Relaxed structures: amorphous Hf50La25Te25 oxide

A learned potential made each cell by melting and quenching, and DFT then relaxed it at 0 K.

A cell of the glass, with its volume free (Hf17La8O64Te9), relaxed in r2SCAN+rVV10:
98
Lattice="11.229 0 0 0 11.229 0 0 0 11.229" pbc="T T T"
O 3.164 10.747 0.177
La 5.465 11.036 0.215
O 7.053 2.85 0.501
Hf 2.341 1.288 0.704
Te 3.032 4.735 0.683
Hf 10.404 7.481 0.743
O 8.773 10.993 0.725
O 1.874 3.307 0.962
La 6.923 7.303 1.037
Hf 1.834 9.385 0.966
O 4.19 1.647 1.37
Hf 8.699 4.21 1.381
O 9.397 2.344 1.46
O 10.345 5.469 1.559
O 1.126 0.114 1.741
O 5.4 9.083 1.655
Hf 5.602 3.01 1.925
O 6.826 4.944 1.962
O 0.572 8.171 2.029
O 8.938 7.784 2.129
O 6.476 0.976 2.328
O 3.947 4.384 2.331
La 10.066 0.264 2.49
O 4.289 6.827 2.672
O 2.887 9.243 2.829
O 1.506 5.831 3.334
Te 4.591 8.543 3.349
O 8.907 4.315 3.437
O 0.149 2.88 3.53
Hf 10.896 5.065 3.496
O 6.945 7.121 3.675
O 7.422 9.956 3.681
O 6.091 3.205 3.865
Hf 8.667 8.314 4.01
O 10.208 9.619 4.015
Te 6.842 0.457 4.1
Hf 6.991 5.168 4.123
Hf 3.302 5.475 4.053
O 8.577 1.13 4.236
La 1.055 8.351 4.348
O 2.921 3.181 4.405
O 10.175 6.822 4.359
Te 1.497 1.961 4.482
O 5.138 5.322 5.096
O 3.307 7.333 5.078
O 11.127 4.785 5.502
O 8.189 5.129 5.738
La 9.238 2.932 5.777
O 1.035 10.5 5.784
O 0.689 2.365 6.144
La 4.829 3.081 6.132
O 2.674 5.05 6.13
O 8.439 7.841 6.088
Hf 9.874 6.211 6.447
O 6.985 2.352 6.521
O 4.113 0.399 6.614
O 11.079 8.231 6.587
Te 10.622 10.142 6.648
Hf 4.158 6.333 6.862
O 6.778 9.757 6.953
Hf 1.12 4.25 7.154
O 9.134 1.08 7.504
O 5.06 7.968 7.538
O 2.902 2.734 7.627
O 10.041 4.064 7.604
O 5.236 4.841 7.694
O 0.316 6.03 7.757
Te 7.586 8.173 7.771
Hf 4.925 10.076 7.831
Te 2.803 0.872 8.045
Te 7.331 1.026 7.978
O 8.932 6.388 8.266
O 9.025 9.241 8.325
O 3.133 9.387 8.406
O 3.059 6.579 8.545
O 0.014 10.285 8.462
La 1.071 8.032 8.832
O 4.387 0.685 9.11
Te 0.016 2.079 9.221
O 7.443 2.456 9.229
O 0.826 3.929 9.214
Hf 10.117 5.141 9.395
La 6.344 4.544 9.692
Hf 4.197 7.85 9.669
O 5.523 9.45 9.709
O 7.818 0.035 9.77
O 1.726 1.554 10.033
Hf 9.569 10.042 10.138
O 9.904 3.137 10.193
O 11.183 6.519 10.376
O 10.451 0.773 10.45
O 5.517 6.616 10.491
O 8.465 5.264 10.813
O 8.837 8.328 10.897
Hf 8.568 1.621 10.957
O 2.692 8.065 10.956
O 0.104 9.241 10.99
O 4.512 3.882 11.13

A cell of the glass, with its volume free (Hf18La10O67Te8), relaxed in r2SCAN+rVV10:
103
Lattice="11.5335 0 0 0 11.5335 0 0 0 11.5335" pbc="T T T"
O 10.013 11.454 0.032
O 4.554 0.463 0.286
O 5.239 9.392 0.324
O 6.06 6.868 0.825
O 11.303 9.2 0.812
O 7.883 1.517 0.985
O 8.917 3.961 1.071
O 10.494 6.89 1.243
Te 5.061 3.412 1.293
Hf 10.726 4.887 1.333
O 1.159 4.954 1.513
La 3.439 10.102 1.535
O 1.175 11.528 1.523
O 7.895 10.212 1.672
Hf 9.588 0.208 1.902
O 3.405 6.895 1.953
O 6.39 4.344 2.19
O 3.691 4.206 2.278
O 10.492 1.866 2.484
Te 5.217 6.713 2.475
Hf 11.236 8.344 2.774
O 1.483 9.162 3.134
O 10.67 10.56 3.122
Te 6.78 10.693 3.109
Hf 2.193 5.429 3.221
O 5.317 8.531 3.181
La 8.161 2.95 3.255
O 10.29 4.448 3.307
O 3.17 11.276 3.435
O 8.146 0.419 3.537
O 0.634 6.738 3.6
Hf 1.246 11.19 3.575
Hf 11.345 2.803 4.193
O 1.569 3.823 4.181
O 6.111 2.537 4.385
O 10.077 8.372 4.379
O 7.361 9.675 4.559
O 7.171 6.733 4.733
O 0.98 1.24 4.889
Te 4.554 1.496 5.039
O 9.686 1.885 5.043
O 2.98 6.028 4.991
La 9.537 6.215 5.089
Hf 5.912 8.218 5.251
O 8.256 4.168 5.372
La 9.686 10.686 5.375
La 1.789 8.085 5.485
O 0.794 10.298 5.498
La 5.998 4.647 5.649
O 4.051 9.058 5.787
O 11.152 3.703 6.008
O 4.12 3.022 6.074
O 3.352 0.382 6.342
O 5.768 0.569 6.288
O 0.041 6.485 6.501
O 5.266 6.714 6.467
La 2.008 4.199 6.553
Hf 9.362 3.055 6.693
Hf 1.374 0.338 6.81
O 6.362 9.226 6.968
O 10.898 0.176 7.214
O 8.404 1.167 7.241
Hf 4.45 10.39 7.293
O 9.134 7.38 7.436
O 6.756 3.549 7.716
O 9.533 4.875 7.729
O 1.507 2.135 7.777
O 2.268 7.515 7.847
O 8.865 10.21 7.787
Hf 6.414 1.503 8.088
Hf 4.192 6.896 8.096
O 2.405 10.471 8.123
Te 10.806 6.146 8.185
Hf 7.813 8.639 8.16
O 3.924 4.946 8.396
Te 9.601 0.436 8.623
O 10.173 2.382 8.586
O 0.72 4.803 8.562
O 4.389 8.899 8.817
O 5.343 11.432 8.843
O 5.995 6.443 9.192
O 5.024 2.433 9.25
Hf 5.684 4.322 9.364
Hf 0.463 2.94 9.524
Hf 2.249 8.801 9.479
O 7.676 1.151 9.66
O 0.1 9.441 9.784
La 3.288 1.024 9.995
O 7.208 8.898 10.023
O 0.692 0.981 10.079
O 3.563 7.266 10.32
O 2.265 3.113 10.396
O 7.161 3.715 10.663
O 0.99 7.282 10.699
Hf 5.534 7.878 10.686
Te 10.816 8.026 10.948
O 2.379 10.219 10.921
O 11.141 4.117 11.007
La 2.367 5.269 11.081
La 6.564 11.154 11.129
Te 8.641 2.719 11.178
O 4.728 4.526 11.29
Hf 0.442 11.009 11.295

A cell of the glass, with its volume free (Hf17La8O64Te9), relaxed in r2SCAN+rVV10:
98
Lattice="11.2186 0 0 0 11.2186 0 0 0 11.2186" pbc="T T T"
O 3.995 7.509 0.307
Te 6.913 9.114 0.457
O 9.667 6.148 0.643
O 6.261 10.969 0.589
Hf 9.792 8.164 0.844
O 8.616 9.948 0.866
Hf 5.072 5.923 1.148
La 7.692 1.685 1.214
O 7.021 5.987 1.231
O 1.345 6.094 1.189
O 1.057 3.421 1.264
O 3.539 0.368 1.462
Hf 1.699 1.374 1.672
La 2.023 8.372 1.691
O 1.302 10.627 2.143
O 8.58 3.552 2.297
O 4.624 4.436 2.443
Hf 8.738 5.522 2.35
O 11.039 8.421 2.427
O 5.682 1.709 2.583
O 8.598 7.732 2.682
O 5.156 7.265 2.869
O 2.863 2.578 3.037
Te 4.712 10.722 3.028
O 0.201 1.386 3.146
Te 10.901 10.647 3.195
O 8.554 0.971 3.381
La 1.501 4.759 3.436
O 10.466 5.405 3.447
O 2.308 6.869 3.497
Te 4.647 2.886 3.587
O 3.553 9.323 3.725
Hf 6.922 7.747 3.809
O 7.545 5.736 4.014
O 6.55 9.82 4.095
La 9.697 2.964 4.283
O 4.095 0.573 4.441
O 0.716 9.699 4.494
Hf 3.897 7.33 4.626
La 10.371 7.711 4.774
Hf 7.835 11.155 4.892
O 9.666 10.38 5.23
O 0.549 3.557 5.258
O 6.851 1.67 5.49
O 5.761 7.012 5.455
O 8.114 7.944 5.538
O 3.342 5.611 5.712
La 2.41 10.373 5.856
O 9.599 5.797 6.02
Hf 7.559 5.921 6.084
O 2.824 8.13 6.119
O 3.398 2.992 6.18
O 0.653 0.849 6.259
O 9.394 1.74 6.316
O 7.754 3.909 6.296
Te 4.619 4.324 6.743
Hf 1.46 2.665 6.763
O 4.803 9.992 7.033
O 7.864 11.023 7.003
Te 7.719 2.192 7.127
O 0.514 7.263 7.074
Hf 10.186 11.11 7.188
Te 4.927 0.612 7.334
Hf 2.561 6.635 7.497
O 3.015 0.796 7.647
O 1.305 4.736 7.579
Hf 10.705 5.496 7.607
La 7.204 8.844 7.887
O 9.65 9.247 7.937
O 7.437 6.481 7.993
O 5.404 3.086 8.108
O 4.369 7.382 8.185
O 3.692 4.879 8.286
O 0.742 10.339 8.29
O 9.758 3.855 8.446
O 0.835 2.184 8.631
O 9.629 0.988 8.918
Hf 0.026 8.389 8.899
O 5.591 0.406 9.058
O 10.259 6.597 9.179
O 2.016 7.697 9.208
Hf 1.781 0.529 9.431
Hf 3.914 8.413 9.743
Te 10.195 2.559 9.794
Hf 4.567 3.589 9.932
O 5.87 9.106 10.006
O 3.257 1.917 10.137
La 8.017 5.579 10.13
O 3.228 10.352 10.093
O 5.643 5.155 10.528
O 8.474 2.986 10.551
O 8.129 8.031 10.565
Hf 4.662 0.579 10.858
O 0.062 8.713 10.885
O 0.875 0.902 11.142
O 5.633 2.345 11.089
O 3.204 4.635 11.143
Te 1.328 4.755 11.157

A cell of the glass, with its volume free (Hf17La8O64Te9), relaxed in r2SCAN+rVV10:
98
Lattice="11.4089 0 0 0 11.4089 0 0 0 11.4089" pbc="T T T"
Te 11.256 3.602 0.081
O 6.685 0.218 0.229
O 3.377 5.567 0.211
O 6.392 6.34 0.567
Hf 3.473 3.514 0.727
O 4.002 10.687 0.854
Te 8.353 11.171 0.998
O 8.905 1.563 1.276
La 7.08 3.905 1.327
O 5.96 9.192 1.25
O 3.028 1.48 1.724
La 3.4 8.138 1.652
Te 7.01 7.656 1.828
O 4.909 3.763 2.056
O 0.417 0.458 2.219
O 2.028 3.715 2.225
O 7.866 5.819 2.517
O 9.339 3.856 2.81
O 5.465 7.067 2.821
O 1.636 9.459 2.785
O 10.619 6.445 2.899
La 4.9 0.22 2.996
O 2.639 6.527 3.119
Te 11.348 10.224 3.055
O 7.013 1.899 3.16
Hf 1.521 2.002 3.185
Hf 9.114 1.881 3.331
O 4.186 9.379 3.605
Te 9.313 5.47 3.831
O 9.237 11.303 3.886
La 3.988 4.637 4.05
O 11.053 2.092 4.127
O 7.217 8.812 4.102
Hf 0.948 6.388 4.164
O 2.624 0.602 4.368
O 4.613 2.092 4.555
Hf 5.433 8.155 4.615
O 2.151 3.104 4.813
O 0.239 10.804 4.841
O 11.003 4.978 4.97
O 6.373 4.168 5.066
O 0.712 7.988 5.115
O 6.402 11.316 5.102
Hf 6.58 2.146 5.215
O 8.625 2.043 5.285
Hf 8.169 10.234 5.268
La 2.378 9.561 5.379
O 4.809 6.427 5.586
O 9.421 8.634 5.561
O 2.173 5.598 5.67
Hf 10.591 1.072 5.868
Te 3.031 1.659 5.987
O 4.777 9.166 6.126
O 1.074 1.44 6.576
La 0.68 3.951 6.723
O 7.655 6.836 6.683
O 9.402 11.156 6.733
Hf 6.234 5.192 6.781
Te 9.564 7.28 6.799
O 3.431 11.286 6.785
O 5.794 1.485 6.965
O 7.223 9.757 7.136
Hf 5.395 10.823 7.145
O 10.164 2.604 7.271
O 4.457 4.38 7.342
Hf 3.325 6.151 7.251
O 2.607 8.101 7.453
O 7.309 3.933 7.87
O 5.453 6.621 8.15
O 1.6 5.294 8.345
Hf 6.83 8.131 8.352
O 9.117 8.206 8.387
O 5.051 9.21 8.644
Hf 9.066 3.346 8.739
O 9.69 5.441 8.651
La 8.481 11.052 8.92
O 5.942 0.027 9.101
La 5.687 2.377 9.081
O 3.463 6.465 9.3
Hf 3.112 8.585 9.321
O 8.012 1.872 9.444
O 7.291 6.427 9.59
O 10.788 2.889 9.861
O 3.272 10.548 9.931
O 7.244 9.189 10.042
Hf 1.8 5.834 10.303
Hf 5.211 6.083 10.347
Te 9.075 6.23 10.262
O 1.705 7.822 10.596
Hf 5.511 10.04 10.663
O 3.804 1.806 10.764
O 5.354 4.099 10.753
O 4.548 8.116 10.819
O 1.674 3.668 10.92
O 8.683 4.447 10.85
O 9.502 10.87 10.997
O 11.242 5.464 11.085
Te 2.703 0.375 11.402

A cell of the glass, with its volume free (Hf18La10O67Te8), relaxed in r2SCAN+rVV10:
103
Lattice="11.5706 0 0 0 11.5706 0 0 0 11.5706" pbc="T T T"
O 11.522 3.923 0.036
Hf 1.931 2.983 0.287
O 5.677 4.15 0.311
O 4.93 6.772 0.349
La 2.96 10.291 0.399
O 9.395 8.107 0.459
Te 5.983 8.377 0.541
La 9.592 5.558 0.805
Te 1.989 6.796 0.877
O 3.769 2.531 0.982
O 0.134 6.858 0.989
O 0.776 11.123 1.049
O 6.163 1.483 1.493
O 5.027 9.62 1.664
Hf 5.701 5.453 1.858
O 2.393 8.299 1.962
Te 10.31 8.6 2.049
O 0.962 2.319 2.087
O 7.665 5.363 2.247
O 9.759 3.667 2.277
O 6.169 7.466 2.433
O 2.898 0.412 2.522
Te 1.016 0.464 2.651
O 8.734 9.478 2.715
Hf 4.526 1.852 2.765
La 7.226 11.336 2.779
O 9.875 7.006 2.942
O 5.917 3.644 3.18
Hf 8.084 3.653 3.293
O 4.383 5.718 3.32
O 1.432 5.55 3.616
O 5.268 0.254 3.737
La 4.061 8.178 3.654
O 8.052 1.702 3.763
La 11.502 3.607 3.905
La 7.822 7.45 4.203
O 3.673 2.936 4.251
O 9.052 4.471 4.807
O 1.19 1.656 4.911
Hf 4.97 4.494 4.896
O 3.535 10.124 4.971
O 10.273 1.92 5.11
O 1.627 8.101 5.139
O 5.923 8.86 5.102
O 7.271 11.292 5.334
Te 1.689 6.016 5.407
O 0.262 10.762 5.37
O 6.536 5.733 5.534
O 3.587 6.161 5.69
O 9.192 8.476 5.738
Hf 5.274 10.885 5.652
Hf 8.251 1.489 5.801
O 6.724 3.088 5.917
O 1.664 4.09 5.948
Hf 2.764 2.224 6.044
O 4.586 1.203 6.138
Hf 1.97 9.879 6.191
Te 11.363 0.804 6.261
O 9.576 0.093 6.554
Hf 8.096 4.594 6.631
O 4.296 3.759 6.703
La 10.998 7.637 6.759
O 2.292 0.148 7.06
La 5.262 7.523 7.249
La 8.159 9.916 7.212
O 9.468 5.931 7.34
O 8.877 2.887 7.423
O 3.244 8.777 7.509
Hf 5.474 2.318 7.599
O 5.762 10.14 7.61
O 7.152 1.087 7.664
O 0.628 9.322 7.754
O 7.357 7.804 7.945
O 2.396 2.465 8.026
O 7.145 5.133 8.334
O 1.29 6.682 8.322
La 2.813 4.755 8.531
O 4.665 0.727 8.566
O 4.651 6.106 9.027
Hf 8.498 6.637 9.029
Hf 1.958 8.469 8.96
Hf 2.721 0.708 9.056
O 9.717 8.467 9.119
Hf 8.378 1.733 9.2
O 9.311 11.35 9.157
O 4.866 3.267 9.397
Hf 5.698 10.832 9.609
O 2.28 10.416 9.707
Te 11.218 3.931 9.755
O 10.151 2.427 9.885
Hf 5.992 4.986 10.038
O 9.961 5.32 9.963
O 7.26 3.102 10.128
O 7.508 9.655 10.066
O 6.928 0.664 10.4
Te 9.344 9.887 10.375
O 1.702 1.635 10.541
O 4.914 9.237 10.603
O 7.526 6.2 10.744
O 2.377 4.546 10.769
O 4.343 0.388 10.89
O 2.1 7.966 10.962
Hf 5.59 2.101 11.228

A cell of the glass, with its volume free (Hf17La8O64Te9), relaxed in r2SCAN+rVV10:
98
Lattice="11.3232 0 0 0 11.3232 0 0 0 11.3232" pbc="T T T"
Hf 7.643 4.54 0.054
O 4.745 6.914 0.316
Te 8.713 8.611 0.255
O 7.824 6.801 0.449
Te 10.65 0.835 0.465
O 9.78 2.636 0.604
O 6.837 2.869 0.553
Te 1.713 3.344 0.674
O 0.537 4.757 0.651
Hf 1.726 9.249 0.855
O 3.285 4.245 1.085
O 1.502 7.292 1.127
O 6.467 9.18 1.549
O 4.629 0.229 1.602
Hf 6.195 7.147 1.611
O 3.508 9.065 1.673
La 5.045 2.747 1.852
O 8.694 4.6 1.927
O 9.601 8.417 1.897
O 6.108 5.107 2.061
O 9.928 0.919 2.336
O 0.87 10.083 2.421
O 1.228 2.895 2.457
Te 9.751 2.909 2.51
La 3.033 6.476 2.674
Hf 5.002 9.84 2.752
Te 9.702 6.633 3.087
O 8.036 2.552 3.286
O 7.781 6.836 3.279
O 5.222 7.794 3.349
O 3.304 4.309 3.727
Hf 7.29 4.541 3.684
O 1.285 7.621 4.04
O 5.418 0.071 4.094
O 3.106 1.622 4.056
O 5.724 3.295 4.147
O 3.339 10.068 4.186
Hf 1.298 9.608 4.281
Hf 1.809 3.221 4.417
O 9.241 5.046 4.39
O 10.042 7.582 4.679
O 7.603 9.497 4.848
O 0.021 2.279 4.95
La 7.388 0.898 4.99
Hf 6.621 7.7 4.994
O 3.628 6.332 5.081
Te 3.722 0.318 5.229
O 0.557 4.921 5.173
O 6.307 5.615 5.161
O 10.915 10.059 5.198
Hf 4.545 4.513 5.411
O 1.765 0.002 5.715
Hf 10.21 3.851 5.794
O 8.12 3.315 5.853
Hf 0.503 6.972 5.866
O 5.144 8.475 6.139
Hf 9.217 9.171 6.101
Hf 11.133 0.585 6.204
O 9.145 0.066 6.256
O 2.841 3.496 6.293
O 1.905 8.557 6.334
O 7.904 7.476 6.466
Hf 3.542 7.398 6.758
O 5.637 3.328 6.882
O 6.355 0.531 7.063
O 10.566 7.848 7.136
O 10.409 2.315 7.27
Te 7.259 4.062 7.415
O 1.69 6.234 7.401
O 9.955 4.908 7.452
O 4.331 5.584 7.508
O 8.488 9.468 8.026
O 0.017 11.103 7.979
Hf 2.513 4.601 8.056
La 6.051 9.4 8.117
O 7.98 2.731 8.545
La 8.777 6.888 8.546
La 1.903 9.991 8.513
O 4.119 11.202 8.487
Te 5.442 1.298 8.623
O 3.928 8.113 8.648
La 8.928 0.318 8.723
Hf 10.29 3.437 9.006
O 0.853 4.041 9.058
O 6.562 7.517 9.198
O 6.592 0.155 9.614
Hf 4.888 6.4 9.708
O 3.026 5.451 9.79
O 10.533 1.638 9.912
O 6.233 4.939 9.967
O 9.205 4.777 10.07
O 1.236 8.754 10.235
La 0.809 6.481 10.405
O 9.987 7.767 10.48
O 4.395 1.539 10.655
O 2.491 10.903 11.053
Te 4.376 11.047 11.107
O 9.461 10.856 11.154
